Relaxed structures from a DFT study of Al on Si's site at the Si core of the basal 30° Shockley partial in SiC (P63mc)

They can include metastable forms and reference structures, such as a clean host or a free molecule. Learned potentials proposed many of the starting structures, and made any amorphous part.

The defect in the dipole's cell (AlC448Si447, charge -1), relaxed in r2SCAN:
896
Lattice="19.1785 -20.1684 -0.681 18.2296 20.1684 0.7312 0 0 12.3107" pbc="T T T"
Si 11.869 0.264 0.047
Si 20.818 -2.198 0.134
C 15.395 -0.33 0.088
C 17.275 -17.958 0.191
Si 20.835 -17.333 0.195
C 20.888 -15.442 0.248
C 20.897 -5.354 0.242
Si 19.106 -4.728 0.229
C 19.052 -2.834 0.159
C 24.43 -2.803 0.186
Si 15.492 -2.219 0.194
Si 26.209 -2.134 0.196
C 15.553 -15.435 0.284
Si 19.112 -14.81 0.259
C 19.142 -12.914 0.29
C 24.502 -12.927 0.314
Si 15.582 -12.29 0.324
Si 20.925 -12.29 0.291
C 15.594 -10.403 0.325
C 20.933 -10.398 0.302
Si 17.369 -9.773 0.302
Si 22.714 -9.763 0.323
C 17.363 -7.879 0.285
C 22.706 -7.862 0.317
Si 15.583 -7.261 0.299
Si 20.919 -7.244 0.284
C 15.563 -5.375 0.272
Si 13.782 -4.756 0.312
Si 24.473 -4.696 0.279
C 13.742 -2.863 0.276
Si 10.25 -2.319 0.337
C 13.805 -12.902 0.364
C 10.257 -10.39 0.428
C 26.288 -10.404 0.384
Si 12.036 -9.776 0.376
C 12.033 -7.891 0.356
Si 10.253 -7.286 0.418
Si 26.285 -7.21 0.392
C 10.249 -5.413 0.422
C 26.28 -5.301 0.359
Si 28.071 -9.768 0.451
C 28.067 -7.857 0.477
Si 8.479 -4.785 0.496
Si 29.895 -4.697 0.544
C 8.486 -2.906 0.535
C 31.674 -5.353 0.597
C 29.943 -2.805 0.605
Si 8.667 0.247 0.592
C 3.22 -2.845 0.666
Si 4.997 -2.222 0.65
Si 31.759 -2.195 0.69
C 5.074 -0.328 0.748
C 31.895 -0.316 0.834
Si 3.325 0.312 0.777
Si 35.422 0.321 0.837
Si 30.159 0.351 0.91
C 3.426 2.202 0.873
Si 7.05 2.787 0.938
C 8.848 2.114 0.989
C 30.281 2.202 1.016
Si 33.739 2.842 0.96
C 7.09 4.684 0.996
Si 5.303 5.338 0.964
Si 7.111 7.861 1.04
Al 28.476 2.964 1.146
Si 10.698 5.296 1.122
Si 32.011 5.371 1.068
C 10.69 7.211 1.124
C 28.486 4.91 1.163
Si 26.721 5.426 1.24
C 26.696 7.312 1.233
Si 12.472 7.853 1.206
Si 28.487 7.896 1.173
C 12.464 9.752 1.216
Si 24.927 10.399 1.228
C 24.928 12.282 1.223
Si 12.472 12.923 1.248
C 25 2.25 1.316
C 12.497 4.683 1.259
C 23.182 4.753 1.323
Si 16.077 5.349 1.328
Si 21.407 5.371 1.343
C 16.051 7.245 1.284
C 21.382 7.264 1.31
Si 17.828 7.875 1.305
Si 23.155 7.895 1.285
C 17.817 9.764 1.293
C 23.149 9.777 1.266
Si 14.248 10.389 1.262
Si 19.597 10.398 1.293
C 14.253 12.289 1.282
C 19.603 12.292 1.3
Si 17.827 12.914 1.308
Si 23.158 12.908 1.27
C 17.853 14.804 1.339
C 23.173 14.792 1.301
Si 16.08 15.438 1.339
Si 21.409 15.431 1.337
Si 25.081 0.352 1.437
C 14.34 2.189 1.423
C 19.704 2.216 1.429
Si 12.524 2.785 1.354
Si 17.918 2.836 1.428
Si 23.231 2.863 1.372
C 17.864 4.726 1.359
C 16.133 17.332 1.4
Si 17.921 17.964 1.417
C 23.342 -0.298 1.526
Si 19.808 0.321 1.535
C 18.005 19.858 1.495
C 18.059 -0.322 1.575
Si 14.453 0.298 1.601
C 19.934 -17.959 1.72
Si 18.167 -17.33 1.739
C 16.394 -2.846 1.733
C 21.729 -2.823 1.695
Si 18.151 -2.21 1.686
Si 23.502 -2.18 1.689
C 12.663 -0.352 1.695
C 18.217 -15.439 1.793
Si 16.444 -14.807 1.822
Si 21.792 -14.815 1.797
C 21.819 -12.916 1.828
Si 18.25 -12.291 1.834
C 18.261 -10.402 1.84
Si 20.038 -9.768 1.838
C 14.696 -7.879 1.847
C 20.031 -7.872 1.825
Si 18.248 -7.253 1.816
C 18.226 -5.365 1.781
C 23.581 -5.337 1.819
Si 16.442 -4.739 1.793
Si 21.783 -4.717 1.776
C 27.207 -2.724 1.816
Si 12.829 -2.235 1.808
C 16.472 -12.913 1.854
Si 12.923 -12.274 1.915
Si 23.606 -12.294 1.85
C 12.93 -10.393 1.906
C 23.61 -10.397 1.869
Si 14.702 -9.771 1.866
Si 25.394 -9.76 1.914
C 25.388 -7.849 1.92
Si 12.913 -7.267 1.883
Si 23.598 -7.23 1.861
C 12.895 -5.379 1.867
Si 11.114 -4.759 1.944
Si 27.191 -4.652 1.904
Si 9.364 -9.776 1.974
C 9.362 -7.897 1.962
Si 7.589 -7.277 2.022
Si 28.965 -7.223 2.034
C 7.597 -5.4 2.045
C 11.067 -2.832 1.951
C 28.975 -5.32 2.051
Si 5.838 -4.751 2.105
Si 7.665 -2.26 2.117
Si 29.052 -2.151 2.143
Si 32.581 -4.723 2.161
C 5.876 -2.856 2.163
C 32.635 -2.831 2.23
Si 2.347 -2.209 2.216
C 7.826 -0.368 2.195
Si 34.431 -2.201 2.267
C 2.421 -0.314 2.293
Si 0.667 0.319 2.316
Si 6.025 0.287 2.277
C 34.526 -0.308 2.366
Si 32.764 0.331 2.398
Si 27.632 0.567 2.355
C 6.126 2.174 2.444
Si 4.344 2.819 2.429
C 29.273 -0.293 2.451
C 32.86 2.219 2.502
Si 31.092 2.85 2.549
C 4.395 4.713 2.487
Si 9.781 2.727 2.62
C 9.791 4.645 2.625
C 31.124 4.749 2.612
Si 8.001 5.309 2.559
C 8.008 7.221 2.584
Si 29.362 5.423 2.684
C 29.382 7.309 2.713
Si 9.792 7.849 2.653
C 9.787 9.754 2.68
Si 11.569 10.392 2.746
C 27.578 2.337 2.787
Si 25.855 2.91 2.838
C 25.825 4.792 2.799
Si 13.395 5.329 2.8
Si 24.059 5.394 2.845
C 13.375 7.23 2.761
C 24.04 7.283 2.822
Si 15.154 7.865 2.811
Si 20.494 7.883 2.846
Si 25.816 7.905 2.777
C 15.143 9.758 2.807
C 20.485 9.77 2.83
C 25.813 9.782 2.761
Si 16.925 10.393 2.829
Si 22.263 10.401 2.81
C 11.569 12.299 2.772
C 16.932 12.29 2.842
C 22.267 12.291 2.811
Si 15.152 12.915 2.831
Si 20.495 12.914 2.839
C 11.607 2.135 2.897
C 22.354 2.23 2.931
C 15.19 4.713 2.868
C 20.526 4.736 2.894
Si 18.746 5.36 2.89
C 18.72 7.255 2.851
C 15.179 14.805 2.862
C 20.516 14.801 2.87
Si 18.748 15.435 2.888
C 18.795 17.329 2.945
C 26.048 -0.259 2.989
Si 22.448 0.335 3.046
C 17.036 2.206 2.976
Si 15.239 2.823 2.95
Si 20.578 2.847 2.953
C 15.403 -0.334 3.132
C 20.698 -0.311 3.093
Si 17.151 0.31 3.089
C 19.05 -2.834 3.24
Si 20.815 -2.198 3.214
C 17.277 -17.957 3.271
Si 20.836 -17.333 3.271
C 20.889 -15.442 3.326
Si 19.113 -14.81 3.336
C 15.564 -5.375 3.347
C 20.896 -5.354 3.322
Si 19.105 -4.729 3.308
C 13.743 -2.867 3.333
C 24.445 -2.792 3.262
Si 15.492 -2.223 3.259
Si 26.234 -2.116 3.278
Si 11.792 0.254 3.296
C 15.555 -15.434 3.362
C 13.809 -12.903 3.442
C 19.142 -12.914 3.368
C 24.5 -12.924 3.391
Si 15.584 -12.29 3.4
Si 20.925 -12.29 3.368
C 15.594 -10.403 3.399
C 20.933 -10.399 3.38
Si 17.369 -9.773 3.379
Si 22.714 -9.763 3.401
C 12.033 -7.891 3.434
C 17.363 -7.879 3.361
C 22.706 -7.863 3.396
Si 15.583 -7.261 3.376
Si 20.918 -7.244 3.362
C 26.282 -5.301 3.435
Si 13.783 -4.759 3.384
Si 24.478 -4.69 3.356
C 10.255 -10.384 3.507
C 26.288 -10.404 3.462
Si 12.036 -9.775 3.451
Si 28.071 -9.768 3.528
Si 10.252 -7.288 3.486
Si 26.285 -7.21 3.469
C 10.248 -5.415 3.492
C 28.067 -7.857 3.554
Si 8.476 -4.791 3.585
Si 29.892 -4.697 3.626
C 8.474 -2.917 3.646
Si 10.229 -2.317 3.598
C 31.672 -5.353 3.675
C 3.22 -2.844 3.737
C 29.936 -2.804 3.694
Si 4.999 -2.222 3.719
Si 31.747 -2.184 3.773
C 5.083 -0.327 3.792
Si 3.329 0.312 3.834
Si 8.594 0.262 3.841
C 31.86 -0.293 3.93
Si 35.424 0.322 3.915
C 3.429 2.202 3.948
Si 30.097 0.359 3.999
Si 7.036 2.802 4.023
Si 33.743 2.845 4.038
Si 5.299 5.343 4.042
C 8.812 2.138 4.085
C 30.206 2.242 4.108
C 7.082 4.695 4.075
Si 32.014 5.371 4.141
Si 7.111 7.86 4.118
C 10.218 -0.507 4.16
Si 28.464 2.921 4.235
C 28.487 4.805 4.246
Si 10.7 5.297 4.197
C 10.69 7.211 4.2
C 12.502 4.688 4.33
Si 26.714 5.412 4.316
C 26.709 7.298 4.309
Si 12.473 7.852 4.283
Si 28.489 7.909 4.251
C 12.464 9.752 4.294
C 23.149 9.777 4.344
Si 14.248 10.389 4.339
Si 24.927 10.4 4.306
C 24.928 12.284 4.301
Si 12.471 12.923 4.326
Si 23.158 12.909 4.346
C 24.981 2.261 4.401
Si 12.537 2.795 4.426
C 17.863 4.725 4.437
C 23.179 4.754 4.401
Si 16.076 5.348 4.406
Si 21.405 5.372 4.42
C 16.051 7.244 4.362
C 21.382 7.265 4.388
Si 17.828 7.875 4.382
Si 23.154 7.895 4.362
C 17.817 9.764 4.37
Si 19.597 10.398 4.37
C 14.253 12.29 4.36
C 19.603 12.292 4.378
Si 17.827 12.915 4.386
C 17.853 14.804 4.417
C 23.173 14.793 4.374
Si 16.081 15.438 4.416
Si 21.409 15.431 4.412
Si 25.113 0.371 4.495
C 14.356 2.191 4.495
C 19.701 2.215 4.507
Si 17.915 2.835 4.506
Si 23.22 2.865 4.452
C 16.134 17.332 4.478
Si 17.922 17.964 4.495
C 23.36 -0.291 4.588
Si 19.798 0.32 4.615
C 18.006 19.858 4.574
C 18.041 -0.32 4.656
Si 14.537 0.297 4.663
C 19.937 -17.96 4.798
Si 18.169 -17.33 4.816
C 16.383 -2.842 4.812
C 21.733 -2.821 4.771
Si 18.144 -2.209 4.765
Si 23.506 -2.173 4.761
C 12.847 -0.367 4.751
C 18.217 -15.439 4.871
Si 16.445 -14.806 4.9
Si 21.789 -14.811 4.875
C 16.472 -12.911 4.932
C 21.818 -12.914 4.906
Si 18.251 -12.29 4.912
Si 23.606 -12.294 4.929
C 18.26 -10.401 4.917
C 23.61 -10.397 4.947
Si 14.707 -9.778 4.944
Si 20.038 -9.768 4.916
C 14.706 -7.893 4.924
C 20.03 -7.872 4.903
Si 18.246 -7.253 4.894
Si 23.598 -7.23 4.937
C 12.928 -5.418 4.945
C 18.222 -5.364 4.859
C 23.582 -5.336 4.894
Si 16.437 -4.738 4.871
Si 21.785 -4.716 4.852
C 27.197 -2.732 4.897
Si 12.874 -2.262 4.882
Si 12.924 -12.276 4.99
C 12.929 -10.395 4.984
Si 25.394 -9.759 4.991
C 9.364 -7.888 5.041
C 25.388 -7.848 4.998
Si 12.93 -7.287 4.961
Si 11.154 -4.838 5.018
Si 27.188 -4.655 4.982
C 11.168 -3.008 5.02
Si 9.365 -9.77 5.054
Si 7.588 -7.278 5.102
Si 28.964 -7.224 5.112
C 7.589 -5.404 5.126
C 28.973 -5.322 5.13
Si 5.828 -4.756 5.184
Si 32.582 -4.722 5.236
C 5.843 -2.869 5.243
Si 7.602 -2.252 5.199
Si 29.022 -2.143 5.222
C 32.637 -2.828 5.303
Si 2.354 -2.209 5.293
Si 34.432 -2.2 5.342
C 7.615 -0.358 5.295
C 2.439 -0.314 5.37
C 34.528 -0.306 5.439
Si 0.675 0.318 5.393
Si 5.929 0.303 5.368
C 29.161 -0.261 5.515
Si 32.772 0.333 5.468
C 6.102 2.188 5.525
Si 4.334 2.831 5.509
C 32.852 2.222 5.572
Si 31.094 2.864 5.634
C 4.389 4.72 5.565
Si 8.002 5.31 5.636
Si 9.8 2.74 5.687
C 9.797 4.652 5.702
C 31.128 4.754 5.69
C 8.008 7.221 5.662
Si 9.793 7.849 5.73
C 27.591 2.378 5.796
Si 29.37 5.421 5.76
C 13.373 7.228 5.839
C 29.378 7.3 5.779
C 9.787 9.754 5.757
C 25.815 9.781 5.837
Si 11.569 10.392 5.823
C 10.244 -0.516 5.9
Si 25.837 2.927 5.902
C 15.188 4.712 5.949
C 25.821 4.799 5.879
Si 13.393 5.325 5.881
Si 24.053 5.399 5.923
C 18.72 7.255 5.928
C 24.041 7.285 5.899
Si 15.153 7.865 5.889
Si 20.494 7.884 5.924
Si 25.82 7.903 5.853
C 15.143 9.758 5.884
C 20.485 9.771 5.908
Si 16.925 10.393 5.907
Si 22.263 10.402 5.887
C 11.569 12.299 5.85
C 16.931 12.29 5.92
C 22.268 12.292 5.889
Si 15.152 12.915 5.908
Si 20.495 12.915 5.917
C 15.178 14.806 5.939
C 20.518 14.802 5.948
C 25.946 -0.283 6.047
C 11.638 2.154 5.956
C 22.351 2.23 6.011
Si 15.235 2.822 6.031
Si 20.576 2.846 6.032
C 20.526 4.736 5.972
Si 18.746 5.36 5.968
Si 18.75 15.436 5.965
C 18.799 17.331 6.023
Si 22.457 0.336 6.115
Si 27.589 0.56 6.142
C 17.033 2.206 6.057
C 15.395 -0.33 6.243
C 20.706 -0.312 6.167
Si 11.869 0.264 6.202
Si 17.146 0.311 6.187
C 17.272 -17.956 6.346
Si 20.836 -17.333 6.35
C 19.051 -2.834 6.315
C 24.431 -2.8 6.341
Si 15.492 -2.219 6.349
Si 20.818 -2.199 6.289
C 15.554 -15.434 6.44
C 20.889 -15.442 6.404
Si 19.113 -14.809 6.414
C 19.142 -12.913 6.446
Si 20.925 -12.29 6.446
C 17.362 -7.879 6.44
Si 20.919 -7.244 6.439
C 15.563 -5.375 6.427
C 20.897 -5.354 6.398
Si 19.106 -4.729 6.385
Si 24.473 -4.694 6.434
C 13.742 -2.863 6.432
Si 26.209 -2.132 6.352
C 13.807 -12.903 6.519
C 24.502 -12.927 6.469
Si 15.584 -12.289 6.48
C 15.593 -10.403 6.48
C 20.933 -10.398 6.458
C 26.288 -10.404 6.54
Si 12.036 -9.776 6.531
Si 17.369 -9.773 6.457
Si 22.714 -9.762 6.479
C 12.033 -7.891 6.512
C 22.706 -7.862 6.473
Si 15.582 -7.262 6.454
Si 26.285 -7.21 6.548
C 26.28 -5.3 6.514
Si 13.782 -4.756 6.467
Si 10.25 -2.319 6.493
C 10.256 -10.389 6.583
Si 28.071 -9.767 6.606
C 28.066 -7.856 6.632
Si 10.253 -7.286 6.573
C 10.249 -5.412 6.577
Si 8.479 -4.785 6.651
Si 29.894 -4.696 6.699
C 8.486 -2.906 6.691
Si 8.667 0.247 6.747
C 31.672 -5.351 6.752
C 3.22 -2.845 6.821
C 29.94 -2.801 6.759
Si 4.998 -2.222 6.806
Si 31.752 -2.188 6.845
C 5.074 -0.328 6.904
Si 3.325 0.312 6.932
C 31.881 -0.296 6.991
Si 35.42 0.322 6.992
C 3.427 2.202 7.028
Si 30.141 0.349 7.064
C 8.848 2.114 7.144
Si 7.05 2.787 7.093
Si 33.738 2.845 7.115
Si 5.303 5.338 7.119
C 30.205 2.246 7.179
C 7.09 4.684 7.151
Si 32.015 5.373 7.224
Si 7.111 7.861 7.196
Si 28.48 2.977 7.299
C 28.493 4.834 7.319
Si 10.698 5.296 7.278
C 10.689 7.211 7.279
Si 28.489 7.903 7.328
C 12.497 4.683 7.414
Si 26.711 5.419 7.397
C 16.051 7.245 7.439
C 26.708 7.299 7.388
Si 12.472 7.853 7.361
Si 23.155 7.895 7.44
C 12.464 9.752 7.371
C 17.817 9.765 7.448
C 23.148 9.777 7.421
Si 14.248 10.39 7.417
Si 19.596 10.398 7.448
Si 24.927 10.398 7.383
C 14.253 12.29 7.437
C 24.928 12.281 7.379
Si 12.471 12.924 7.403
Si 23.158 12.908 7.425
C 24.993 2.254 7.473
Si 12.524 2.785 7.51
Si 23.221 2.864 7.529
C 17.863 4.726 7.514
C 23.18 4.753 7.478
Si 16.077 5.349 7.483
Si 21.405 5.372 7.499
C 21.383 7.265 7.465
Si 17.828 7.876 7.46
C 19.602 12.292 7.455
Si 17.827 12.915 7.464
C 17.852 14.804 7.494
C 23.173 14.792 7.456
Si 16.08 15.439 7.494
Si 21.409 15.431 7.492
Si 25.075 0.355 7.594
C 14.34 2.189 7.578
C 19.7 2.216 7.584
Si 17.916 2.837 7.583
C 16.132 17.334 7.555
Si 17.921 17.964 7.572
C 18.004 19.859 7.65
C 18.058 -0.322 7.731
C 23.341 -0.297 7.683
Si 19.807 0.321 7.691
Si 18.151 -2.21 7.842
Si 23.502 -2.179 7.845
C 12.663 -0.352 7.85
Si 14.453 0.298 7.756
C 19.934 -17.959 7.874
Si 18.168 -17.329 7.892
C 18.217 -15.439 7.948
C 18.226 -5.365 7.936
Si 16.442 -4.739 7.948
Si 21.783 -4.717 7.931
C 16.393 -2.846 7.888
C 21.729 -2.822 7.851
Si 16.445 -14.806 7.979
Si 21.792 -14.815 7.952
C 16.473 -12.912 8.009
C 21.819 -12.916 7.983
Si 18.251 -12.291 7.989
Si 23.606 -12.294 8.006
C 18.261 -10.401 7.995
C 23.61 -10.397 8.024
Si 14.702 -9.772 8.022
Si 20.039 -9.768 7.993
C 14.695 -7.88 8.002
C 20.031 -7.872 7.98
Si 12.913 -7.267 8.039
Si 18.248 -7.253 7.972
Si 23.598 -7.229 8.017
C 12.895 -5.379 8.023
C 23.582 -5.335 7.975
C 27.206 -2.721 7.972
Si 12.829 -2.235 7.963
Si 12.924 -12.277 8.07
C 12.928 -10.397 8.062
Si 9.364 -9.774 8.13
Si 25.394 -9.759 8.069
C 9.361 -7.896 8.117
C 25.388 -7.848 8.075
Si 11.114 -4.759 8.099
Si 27.191 -4.651 8.06
C 11.067 -2.832 8.106
Si 7.589 -7.277 8.177
Si 28.965 -7.222 8.189
C 7.597 -5.4 8.2
C 28.975 -5.318 8.206
Si 5.838 -4.75 8.261
Si 32.58 -4.721 8.315
C 5.876 -2.856 8.319
Si 7.665 -2.26 8.273
Si 29.052 -2.154 8.3
C 32.633 -2.825 8.382
Si 2.347 -2.209 8.371
Si 34.431 -2.2 8.421
C 7.827 -0.367 8.351
C 2.421 -0.314 8.448
Si 6.025 0.287 8.432
C 34.523 -0.306 8.519
Si 0.667 0.319 8.47
Si 27.637 0.556 8.503
C 29.276 -0.292 8.61
Si 32.761 0.331 8.557
C 6.126 2.174 8.6
C 32.849 2.22 8.649
Si 4.344 2.819 8.585
C 4.395 4.713 8.642
Si 31.091 2.86 8.723
Si 8.001 5.309 8.714
C 8.008 7.221 8.74
C 27.622 2.375 8.845
Si 9.781 2.727 8.775
C 9.791 4.645 8.781
C 31.127 4.751 8.769
Si 9.792 7.85 8.808
C 9.787 9.754 8.835
Si 29.369 5.417 8.855
C 13.374 7.23 8.916
C 29.378 7.298 8.859
Si 25.82 7.902 8.934
C 25.814 9.779 8.914
Si 11.569 10.393 8.901
C 11.569 12.299 8.927
Si 25.852 2.916 8.983
C 15.19 4.713 9.023
C 20.524 4.736 9.049
C 25.827 4.792 8.954
Si 13.395 5.329 8.955
Si 18.745 5.36 9.046
Si 24.056 5.395 9.002
C 18.719 7.255 9.006
C 24.042 7.283 8.977
Si 15.154 7.865 8.966
Si 20.494 7.884 9.002
C 15.143 9.758 8.962
C 20.485 9.771 8.985
Si 16.925 10.394 8.984
Si 22.262 10.401 8.965
C 16.931 12.291 8.998
C 22.267 12.291 8.967
Si 15.152 12.916 8.986
Si 20.495 12.914 8.995
C 15.178 14.807 9.017
C 20.516 14.801 9.025
Si 18.748 15.436 9.043
C 26.055 -0.245 9.147
C 11.607 2.135 9.052
C 17.035 2.206 9.132
C 22.346 2.23 9.084
Si 15.239 2.823 9.106
Si 20.573 2.847 9.107
C 18.795 17.329 9.1
C 20.698 -0.312 9.249
Si 17.15 0.31 9.245
Si 22.447 0.337 9.203
C 15.403 -0.335 9.287
C 17.277 -17.957 9.42
Si 20.836 -17.333 9.426
C 19.05 -2.834 9.395
C 24.448 -2.787 9.418
Si 15.492 -2.223 9.414
Si 20.816 -2.198 9.37
Si 26.238 -2.112 9.438
C 15.555 -15.434 9.516
C 20.889 -15.442 9.481
Si 19.113 -14.81 9.492
C 19.142 -12.914 9.523
C 24.5 -12.924 9.547
Si 20.925 -12.29 9.524
C 20.933 -10.399 9.535
Si 17.369 -9.773 9.534
C 17.363 -7.879 9.516
Si 15.583 -7.262 9.531
Si 20.918 -7.244 9.518
C 15.564 -5.376 9.502
C 20.896 -5.354 9.477
Si 13.783 -4.759 9.54
Si 19.105 -4.729 9.464
Si 24.48 -4.687 9.511
C 13.743 -2.867 9.488
Si 11.792 0.254 9.451
C 13.809 -12.903 9.596
Si 15.584 -12.29 9.556
C 15.593 -10.403 9.555
C 26.288 -10.404 9.617
Si 12.036 -9.775 9.608
Si 22.714 -9.763 9.556
C 12.033 -7.891 9.589
C 22.706 -7.863 9.551
Si 10.252 -7.288 9.641
Si 26.285 -7.21 9.624
C 10.248 -5.415 9.647
C 26.283 -5.3 9.59
C 10.255 -10.385 9.659
Si 28.071 -9.767 9.683
C 28.067 -7.856 9.709
Si 8.476 -4.791 9.74
C 31.672 -5.352 9.83
Si 29.893 -4.697 9.782
C 8.474 -2.917 9.802
C 29.937 -2.804 9.849
Si 10.229 -2.317 9.753
C 3.22 -2.844 9.892
Si 4.999 -2.222 9.875
Si 31.748 -2.185 9.93
C 5.083 -0.327 9.947
Si 3.329 0.311 9.989
Si 8.594 0.262 9.997
C 31.864 -0.294 10.087
Si 35.424 0.322 10.069
C 3.429 2.202 10.103
Si 30.101 0.356 10.165
C 8.812 2.138 10.241
Si 7.036 2.802 10.178
Si 33.744 2.844 10.191
C 7.082 4.695 10.23
Si 5.299 5.343 10.198
C 10.218 -0.507 10.315
C 30.208 2.24 10.261
Si 32.014 5.371 10.306
Si 7.111 7.861 10.273
Si 28.466 2.919 10.383
C 28.488 4.803 10.4
Si 10.7 5.297 10.352
C 10.69 7.211 10.355
Si 12.473 7.852 10.439
Si 28.489 7.908 10.406
C 12.464 9.752 10.449
C 24.977 2.264 10.539
C 12.502 4.688 10.485
Si 26.716 5.412 10.478
C 16.051 7.244 10.517
C 21.382 7.266 10.542
C 26.71 7.297 10.466
Si 17.828 7.875 10.538
Si 23.154 7.895 10.518
C 17.817 9.765 10.526
C 23.149 9.777 10.498
Si 14.248 10.389 10.495
Si 19.597 10.398 10.526
Si 24.927 10.4 10.46
C 14.253 12.29 10.515
C 19.603 12.292 10.533
C 24.928 12.284 10.455
Si 12.471 12.923 10.481
Si 17.827 12.914 10.542
Si 23.158 12.908 10.501
C 23.174 14.793 10.529
Si 12.537 2.795 10.581
Si 23.218 2.866 10.6
C 17.862 4.725 10.593
C 23.178 4.755 10.555
Si 16.076 5.348 10.562
Si 21.405 5.373 10.575
C 17.853 14.804 10.573
Si 16.081 15.438 10.571
Si 21.409 15.431 10.567
C 16.134 17.332 10.632
Si 17.922 17.964 10.65
C 23.362 -0.289 10.743
Si 25.117 0.375 10.657
C 14.356 2.191 10.65
C 19.701 2.215 10.663
Si 17.915 2.835 10.662
C 18.006 19.858 10.728
C 18.04 -0.32 10.811
Si 14.537 0.297 10.818
Si 19.798 0.32 10.771
C 21.734 -2.82 10.926
Si 18.144 -2.209 10.92
Si 23.508 -2.171 10.919
C 12.847 -0.367 10.907
C 19.936 -17.961 10.952
Si 18.168 -17.331 10.971
C 18.217 -15.44 11.026
Si 21.789 -14.812 11.031
Si 18.246 -7.253 11.05
C 18.222 -5.364 11.014
C 23.583 -5.336 11.049
Si 16.437 -4.738 11.027
Si 21.785 -4.715 11.007
C 16.383 -2.842 10.967
Si 12.874 -2.262 11.037
Si 16.444 -14.807 11.057
C 16.471 -12.912 11.087
C 21.818 -12.914 11.061
Si 12.923 -12.273 11.145
Si 18.25 -12.291 11.067
Si 23.606 -12.294 11.084
C 12.931 -10.392 11.139
C 18.26 -10.402 11.073
C 23.61 -10.397 11.102
Si 14.707 -9.777 11.1
Si 20.038 -9.768 11.071
Si 25.394 -9.759 11.147
C 14.707 -7.892 11.08
C 20.03 -7.872 11.058
Si 12.93 -7.287 11.117
Si 23.598 -7.229 11.092
C 12.928 -5.418 11.1
Si 27.189 -4.655 11.138
C 27.199 -2.733 11.053
Si 9.366 -9.772 11.209
C 9.364 -7.889 11.196
C 25.388 -7.848 11.153
Si 11.154 -4.838 11.173
C 11.168 -3.008 11.176
Si 7.588 -7.279 11.257
Si 28.965 -7.224 11.267
C 7.589 -5.405 11.281
C 28.973 -5.323 11.285
Si 5.828 -4.757 11.339
Si 32.583 -4.724 11.391
C 5.843 -2.87 11.398
Si 7.602 -2.252 11.354
Si 2.354 -2.209 11.448
Si 29.026 -2.141 11.381
C 32.64 -2.834 11.456
Si 34.434 -2.201 11.497
C 7.615 -0.358 11.451
C 2.439 -0.314 11.525
Si 0.675 0.317 11.548
Si 5.929 0.303 11.524
C 34.533 -0.309 11.593
Si 32.777 0.33 11.627
C 29.168 -0.267 11.674
C 6.102 2.188 11.68
C 32.865 2.219 11.718
Si 4.333 2.831 11.665
C 4.389 4.72 11.72
Si 9.8 2.74 11.842
Si 31.101 2.851 11.804
C 31.126 4.75 11.846
Si 8.002 5.31 11.791
C 8.008 7.221 11.818
C 27.554 2.337 11.852
C 9.797 4.652 11.858
Si 29.363 5.423 11.931
C 29.383 7.309 11.925
Si 9.793 7.849 11.886
C 9.787 9.754 11.912
Si 25.848 2.922 12.044
C 25.821 4.799 12.033
Si 13.393 5.325 12.036
C 13.373 7.228 11.995
Si 15.153 7.864 12.044
Si 25.817 7.906 12.011
C 15.143 9.757 12.04
C 25.814 9.784 11.99
Si 11.569 10.392 11.979
Si 22.263 10.402 12.043
C 11.569 12.298 12.005
C 22.268 12.292 12.044
C 10.244 -0.516 12.055
C 11.637 2.154 12.111
C 15.188 4.712 12.104
C 20.527 4.736 12.127
Si 18.747 5.36 12.123
Si 24.056 5.397 12.078
C 18.72 7.255 12.083
C 24.039 7.285 12.053
Si 20.494 7.883 12.08
C 20.485 9.771 12.063
Si 16.925 10.393 12.062
C 16.932 12.289 12.075
Si 15.153 12.914 12.064
Si 20.496 12.915 12.072
C 15.18 14.804 12.095
C 20.518 14.802 12.103
Si 18.75 15.436 12.121
C 25.949 -0.294 12.202
C 17.034 2.206 12.213
C 22.356 2.23 12.164
Si 15.236 2.822 12.187
Si 20.579 2.847 12.186
C 18.799 17.33 12.178
C 20.706 -0.311 12.321
Si 17.146 0.311 12.343
Si 22.46 0.336 12.27
Si 27.591 0.569 12.29
